Relaxed structures from a DFT study of an O vacancy holding one H in amorphous In-Ga-Zn oxide (In:Ga:Zn = 2:1:1)

They can include metastable forms and reference structures, such as a clean host or a free molecule. Learned potentials proposed many of the starting structures, and made any amorphous part.

A periodic cell (Ga18HIn36O98Zn18, charge +1), relaxed in HSE06:
171
Lattice="13.1053 0 0 0 13.1053 0 0 0 13.1053" pbc="T T T"
O 2.444 5.648 0.144
O 5.015 11.294 0.091
O 2.057 2.108 0.262
O 8.968 4.36 0.401
O 10.484 6.73 0.388
In 2.906 11.104 0.389
In 11.086 4.615 0.453
Zn 11.776 11.759 0.496
O 6.452 0.529 0.555
O 12.303 0.971 0.593
In 4.495 5.604 0.574
In 8.535 0.042 0.664
Ga 1.007 0.631 0.704
In 8.039 6.328 0.786
O 1.657 9.421 0.872
Ga 8.959 9.85 0.921
In 5.612 2.4 1.047
O 7.652 8.463 0.985
In 0.998 6.715 1.253
O 12.68 5.296 1.622
O 10.259 12.399 1.621
O 6.225 5.713 1.738
O 4.924 8.681 1.68
In 5.445 12.168 2.024
O 8.886 1.565 2.124
O 12.57 11.126 2.085
O 4.325 1.217 2.241
In 10.956 1.305 2.185
Ga 0.386 9.617 2.238
In 2.572 2.54 2.275
O 12.648 8.022 2.274
O 1.512 0.276 2.45
O 10.869 3.439 2.358
O 3.901 4.188 2.404
O 3.538 11.154 2.399
O 6.838 3.064 2.526
In 8.809 3.824 2.506
In 10.641 7.619 2.523
O 9.792 9.545 2.536
O 7.012 10.818 2.495
O 9.158 6.079 2.721
O 2.401 7.149 2.708
O 0.562 2.76 2.869
In 6.579 8.838 2.935
In 3.296 8.987 2.917
In 10.886 11.273 3.344
In 12.543 4.325 3.418
Zn 3.104 5.594 3.509
Zn 7.556 1.482 3.63
O 6.259 0.09 3.674
In 5.824 4.468 3.676
Zn 2.274 11.985 3.679
O 1.466 9.812 3.799
O 11.595 0.459 3.959
Zn 7.604 11.709 4.142
In 0.476 1.092 4.187
Ga 4.578 1.138 4.158
O 2.723 1.989 4.362
O 4.759 9.091 4.41
O 6.967 7.591 4.474
O 7.87 4.488 4.608
O 4.667 5.841 4.638
O 10.343 7.781 4.704
O 9.41 11.757 4.687
O 5.417 2.602 4.939
O 1.787 4.969 4.873
In 8.637 6.455 4.857
O 3.888 12.62 4.869
O 11.978 10.353 5.019
O 8.757 1.717 5.061
O 11.649 5.029 5.069
Zn 10.075 0.384 5.323
Ga 5.132 7.475 5.339
Ga 0.403 9.322 5.293
O 1.131 12.528 5.301
Ga 2.035 3.241 5.533
Zn 4.75 10.811 5.452
O 6.639 10.907 5.609
O 0.276 2.638 5.696
O 0.378 7.478 5.674
Zn 10.422 9.491 5.792
Ga 1.894 6.384 6.065
O 3.149 7.686 6.134
In 8.166 3.208 6.332
In 11.515 6.801 6.274
In 11.986 3.765 6.698
In 2.829 12.747 6.73
Zn 4.922 2.52 6.849
O 9.512 6.234 6.809
O 0.79 10.097 6.943
In 12.873 12.014 6.902
O 11.032 0.047 7.029
O 2.986 2.897 7.005
O 5.789 7.245 6.994
O 3.586 10.806 6.986
Ga 7.592 10.7 7.076
O 10.076 3.189 7.204
O 9.366 10.237 7.207
O 6.794 2.064 7.513
O 11.257 8.52 7.469
In 2.565 9.096 7.549
O 2.065 5.376 7.749
O 1.115 0.309 7.824
O 4.417 0.557 7.83
Zn 6.318 0.248 7.896
O 7.497 4.641 7.913
O 12.27 5.523 7.894
Zn 5.754 5.664 8
O 7.798 12.238 8.114
Zn 10.678 1.7 8.188
O 4.911 3.979 8.45
Zn 5.547 8.455 8.424
O 6.978 9.65 8.433
Ga 8.949 5.631 8.455
In 10.023 11.976 8.517
Ga 3.038 3.88 8.591
O 1.094 7.94 8.639
O 12.4 2.768 8.653
Ga 0.715 6.17 8.735
In 9.566 8.722 8.805
O 12.114 11.305 8.81
Ga 0.717 1.621 9.04
In 12.621 9.243 8.967
Zn 6.674 3.226 9.095
O 8.281 7.203 9.273
O 3.824 8.989 9.294
Zn 3.463 0.48 9.55
O 2.313 2.372 9.613
O 9.992 0.737 9.672
O 5.456 6.839 9.717
O 2.398 11.916 9.836
O 9.815 4.861 9.893
O 9.308 10.571 9.939
In 11.784 4.356 10.001
O 11.157 8.219 10.142
In 7.204 10.882 10.104
Ga 3.606 10.603 10.21
O 5.193 11.479 10.302
O 0.432 5.39 10.354
O 3.251 4.541 10.498
H 4.173 4.827 10.529
O 0.07 0.882 10.585
O 7.687 2.825 10.633
Ga 8.53 1.21 10.74
Ga 7.011 7.275 10.691
Ga 3.862 7.414 10.711
In 0.416 11.935 10.732
O 7.368 12.914 10.814
O 0.403 9.863 10.886
O 4.232 1.096 11.207
O 6.842 9.068 11.227
Zn 1.899 6.096 11.443
Zn 8.563 4.37 11.47
In 11.478 1.247 11.742
In 3.14 2.756 11.732
Zn 10 10.995 11.663
O 3.149 9.741 11.831
O 11.582 12.132 11.758
O 11.521 3.436 11.864
O 7.648 6.062 11.858
In 5.593 12.863 11.861
In 11.409 7.984 12.134
Ga 1.452 8.949 12.062
O 9.477 1.201 12.322
O 4.919 7.25 12.296
O 0.359 7.504 12.453
O 4.762 3.631 12.799
O 1.404 12.276 12.75
O 8.381 11.225 12.925
In 5.728 9.092 12.967
O 10.552 9.649 12.97

A periodic cell (Ga18HIn36O98Zn18, charge +1), relaxed in r2SCAN:
171
Lattice="13.1053 0 0 0 13.1053 0 0 0 13.1053" pbc="T T T"
O 4.844 11.592 0.1
O 2.123 2.092 0.227
O 2.226 5.316 0.267
O 10.623 6.699 0.327
O 8.931 4.35 0.44
O 6.52 0.573 0.548
In 11.076 4.595 0.5
In 2.854 11.269 0.461
Zn 11.892 11.823 0.462
O 12.305 0.995 0.566
In 8.557 13.079 0.614
Ga 1.005 0.694 0.675
In 7.965 6.274 0.849
Ga 9.06 9.763 0.846
In 4.27 5.561 0.927
O 1.702 9.488 0.904
In 5.697 2.417 1.072
O 7.841 8.356 1.062
In 0.971 6.663 1.31
O 4.9 8.702 1.467
O 10.309 12.385 1.557
O 12.567 5.374 1.792
O 6.163 5.746 1.884
In 5.466 12.205 2.026
O 8.877 1.518 2.121
O 12.655 11.208 2.077
In 10.951 1.295 2.156
O 4.375 1.262 2.284
In 2.599 2.534 2.263
O 12.726 8.046 2.266
Ga 0.403 9.668 2.257
O 1.583 0.266 2.396
O 10.875 3.406 2.399
O 2.693 7.028 2.463
In 10.696 7.577 2.471
O 9.94 9.558 2.463
O 7.025 10.839 2.482
O 3.554 11.142 2.458
O 6.855 3.057 2.619
In 8.827 3.808 2.595
O 3.865 4.2 2.597
O 0.545 2.724 2.749
O 9.206 6.04 2.726
In 6.586 8.81 2.741
In 3.314 8.994 2.832
In 10.925 11.3 3.3
In 12.566 4.252 3.521
Zn 7.618 1.406 3.627
O 6.278 0.079 3.731
Zn 3.115 5.636 3.711
Zn 2.308 11.993 3.705
In 5.844 4.476 3.784
O 1.49 9.77 3.813
O 11.591 0.426 3.945
In 0.488 1.09 4.124
Ga 4.622 1.173 4.193
Zn 7.606 11.629 4.171
O 4.798 9.117 4.29
O 2.678 2.013 4.391
O 6.968 7.619 4.389
O 7.885 4.508 4.668
O 10.341 7.866 4.663
O 9.434 11.692 4.689
O 4.699 5.851 4.798
In 8.648 6.502 4.832
O 1.71 5.014 4.907
O 3.899 12.673 4.854
O 5.398 2.632 5.04
O 12.01 10.443 5.037
O 8.768 1.719 5.094
O 11.548 5.082 5.065
Zn 10.061 0.353 5.309
Ga 5.202 7.563 5.306
Ga 0.401 9.362 5.316
O 1.135 12.547 5.276
Zn 4.758 10.842 5.367
O 0.168 2.746 5.545
Ga 1.984 3.264 5.56
O 0.363 7.515 5.656
Zn 10.351 9.622 5.698
O 6.633 10.878 5.657
Ga 1.863 6.444 6.112
O 3.131 7.737 6.05
In 11.49 6.884 6.238
In 8.09 3.185 6.383
In 11.915 3.828 6.696
In 2.834 12.811 6.713
O 9.495 6.341 6.811
Zn 4.837 2.567 6.93
O 3.577 10.869 6.87
In 12.854 12.053 6.867
O 11.009 0.084 7.021
O 5.8 7.434 7.004
O 0.797 10.136 6.977
O 2.852 2.926 7.082
O 9.325 10.275 7.195
Ga 7.511 10.687 7.181
O 10.011 3.262 7.28
O 11.33 8.649 7.383
In 2.618 9.144 7.506
O 6.734 2.129 7.646
O 1.113 0.368 7.816
O 4.406 0.624 7.838
O 1.966 5.441 7.756
Zn 5.801 5.751 7.822
O 7.478 4.69 7.91
O 12.176 5.589 7.904
Zn 6.311 0.294 7.97
O 7.783 12.273 8.146
Zn 10.654 1.727 8.171
O 4.838 4.134 8.327
Ga 8.977 5.622 8.424
In 9.988 12.006 8.517
O 12.396 2.807 8.609
Ga 2.993 4.041 8.629
Zn 5.465 8.484 8.574
O 6.972 9.644 8.576
Ga 0.612 6.242 8.741
O 1.149 7.96 8.665
In 9.679 8.764 8.728
O 12.136 11.375 8.825
In 12.714 9.319 8.909
Ga 0.746 1.705 9.023
Zn 6.568 3.374 9.199
O 3.779 9.123 9.21
O 8.46 7.241 9.272
Zn 3.461 0.577 9.555
O 10.032 0.764 9.688
O 2.302 2.519 9.662
O 5.704 6.76 9.678
O 9.75 4.86 9.919
O 9.341 10.553 9.946
O 2.448 12.007 9.904
In 11.704 4.34 9.986
O 11.293 8.199 10.054
Ga 3.63 10.636 10.196
In 7.237 10.858 10.277
O 0.291 5.461 10.358
O 5.223 11.502 10.358
O 3.172 4.84 10.514
O 0.104 0.961 10.57
O 7.72 2.831 10.637
Ga 7.239 7.331 10.628
In 0.418 11.995 10.67
Ga 8.552 1.228 10.751
H 5.852 4.324 10.799
Ga 4.899 5.571 10.877
O 0.481 9.906 10.895
O 7.415 12.916 10.887
O 4.359 1.332 11.075
O 6.719 8.988 11.303
Zn 8.524 4.371 11.509
Zn 1.663 5.667 11.626
Zn 10.116 10.959 11.637
In 11.479 1.272 11.704
In 3.157 2.902 11.711
O 11.616 12.16 11.726
In 5.566 12.998 11.838
O 11.546 3.457 11.884
O 7.644 6.096 11.885
O 3.244 9.709 11.881
In 11.538 7.92 12.044
Ga 1.485 9.05 12.133
O 9.499 1.231 12.343
O 4.593 6.74 12.292
O 0.582 7.465 12.401
In 5.118 8.769 12.571
O 1.296 12.287 12.739
O 8.463 11.143 12.847
O 10.666 9.579 12.895
O 4.67 3.677 12.979

A periodic cell (Ga18HIn36O98Zn18, charge +1), relaxed in HSE06:
171
Lattice="13.1053 0 0 0 13.1053 0 0 0 13.1053" pbc="T T T"
O 4.772 11.689 0.136
O 2.107 2.125 0.244
O 2.259 5.381 0.261
O 10.635 6.687 0.328
O 8.937 4.359 0.426
O 6.537 0.569 0.539
In 11.075 4.598 0.477
In 2.826 11.26 0.482
Zn 11.907 11.882 0.495
O 12.299 1.014 0.585
In 8.565 13.088 0.626
Ga 1.003 0.72 0.697
In 7.955 6.269 0.83
Ga 9.034 9.745 0.817
In 4.298 5.491 0.885
O 1.661 9.504 0.899
In 5.7 2.381 1.085
O 7.82 8.343 1.06
In 0.971 6.68 1.301
O 4.877 8.721 1.462
O 10.303 12.407 1.577
O 12.62 5.323 1.713
O 6.164 5.727 1.852
In 5.441 12.199 2.041
O 8.879 1.539 2.117
O 12.62 11.18 2.093
In 10.941 1.304 2.179
O 12.69 8.031 2.248
O 4.359 1.271 2.284
In 2.593 2.543 2.285
Ga 0.379 9.648 2.273
O 1.556 0.293 2.422
O 10.866 3.419 2.374
O 9.907 9.556 2.438
O 2.611 7.077 2.523
In 10.663 7.596 2.461
O 6.972 10.829 2.504
O 3.524 11.134 2.471
O 6.856 3.071 2.599
In 8.82 3.815 2.554
O 3.854 4.211 2.583
O 9.2 6.042 2.704
In 6.564 8.807 2.725
O 0.558 2.748 2.812
In 3.302 9 2.851
In 10.893 11.274 3.295
In 12.541 4.279 3.466
Zn 7.614 1.428 3.634
O 6.271 0.094 3.707
Zn 3.119 5.658 3.697
Zn 2.291 12.015 3.714
In 5.843 4.471 3.771
O 1.467 9.76 3.816
O 11.594 0.465 3.951
In 0.477 1.111 4.162
Ga 4.614 1.182 4.185
Zn 7.58 11.623 4.182
O 4.789 9.105 4.292
O 2.692 2.019 4.399
O 6.979 7.631 4.368
O 7.888 4.509 4.649
O 10.334 7.834 4.652
O 9.418 11.714 4.663
O 4.722 5.865 4.761
In 8.641 6.497 4.807
O 1.753 5.015 4.933
O 3.899 12.683 4.851
O 5.395 2.643 5.012
O 11.978 10.38 4.986
O 8.762 1.711 5.102
O 11.61 5.064 5.059
Zn 10.069 0.349 5.311
Ga 5.224 7.562 5.296
Ga 0.38 9.351 5.314
O 1.126 12.57 5.307
Zn 4.753 10.829 5.379
O 0.214 2.707 5.627
Ga 2.004 3.268 5.571
O 0.359 7.509 5.677
Zn 10.365 9.581 5.728
O 6.623 10.888 5.683
Ga 1.866 6.44 6.128
O 3.126 7.732 6.083
In 11.492 6.864 6.227
In 8.135 3.204 6.367
In 11.946 3.818 6.691
In 2.852 12.822 6.702
O 9.508 6.298 6.77
O 3.526 10.868 6.841
Zn 4.859 2.596 6.915
In 12.892 12.074 6.924
O 11.034 0.06 7.023
O 5.804 7.442 6.995
O 0.766 10.133 6.972
O 2.894 2.942 7.084
O 10.052 3.232 7.245
O 9.323 10.252 7.208
Ga 7.521 10.701 7.195
O 11.319 8.611 7.4
In 2.593 9.149 7.503
O 6.745 2.161 7.599
O 4.425 0.603 7.833
O 1.973 5.44 7.779
Zn 5.828 5.763 7.824
Zn 6.349 0.324 7.919
O 1.157 0.358 7.859
O 7.506 4.7 7.896
O 12.192 5.575 7.888
O 7.83 12.313 8.078
Zn 10.682 1.71 8.167
O 4.853 4.156 8.349
Ga 8.993 5.647 8.406
In 9.985 12.006 8.509
O 12.406 2.802 8.626
Ga 3.008 4.039 8.635
Zn 5.457 8.496 8.562
O 6.935 9.698 8.596
Ga 0.61 6.24 8.741
O 1.131 7.962 8.664
In 9.698 8.785 8.759
O 12.131 11.363 8.835
In 12.71 9.319 8.912
Ga 0.754 1.704 9.046
Zn 6.605 3.377 9.171
O 8.46 7.267 9.246
O 3.765 9.143 9.189
Zn 3.478 0.544 9.545
O 10.029 0.752 9.674
O 2.302 2.526 9.671
O 5.713 6.766 9.675
O 9.78 4.889 9.891
O 9.325 10.572 9.95
In 11.713 4.331 9.979
O 2.456 11.997 9.955
O 11.296 8.232 10.076
Ga 3.623 10.616 10.23
In 7.228 10.837 10.322
O 0.281 5.468 10.361
O 5.221 11.452 10.438
O 3.184 4.819 10.529
O 0.09 0.949 10.577
O 7.755 2.825 10.606
Ga 7.248 7.328 10.618
Ga 8.551 1.206 10.735
In 0.428 11.998 10.704
H 5.884 4.324 10.836
Ga 4.908 5.554 10.847
O 7.383 12.916 10.842
O 0.503 9.921 10.887
O 4.354 1.31 11.072
O 6.711 8.966 11.325
Zn 8.543 4.372 11.482
Zn 1.671 5.66 11.618
Zn 10.125 10.964 11.643
In 11.478 1.268 11.717
In 3.167 2.866 11.71
O 11.627 12.161 11.75
In 5.566 12.997 11.845
O 11.523 3.449 11.868
O 7.691 6.108 11.867
O 3.244 9.675 11.904
In 11.529 7.906 12.052
Ga 1.468 9.056 12.142
O 9.497 1.193 12.322
O 4.636 6.699 12.286
O 0.561 7.48 12.404
In 5.101 8.711 12.571
O 1.285 12.306 12.775
O 10.607 9.537 12.862
O 8.457 11.16 12.856
O 4.68 3.618 12.976
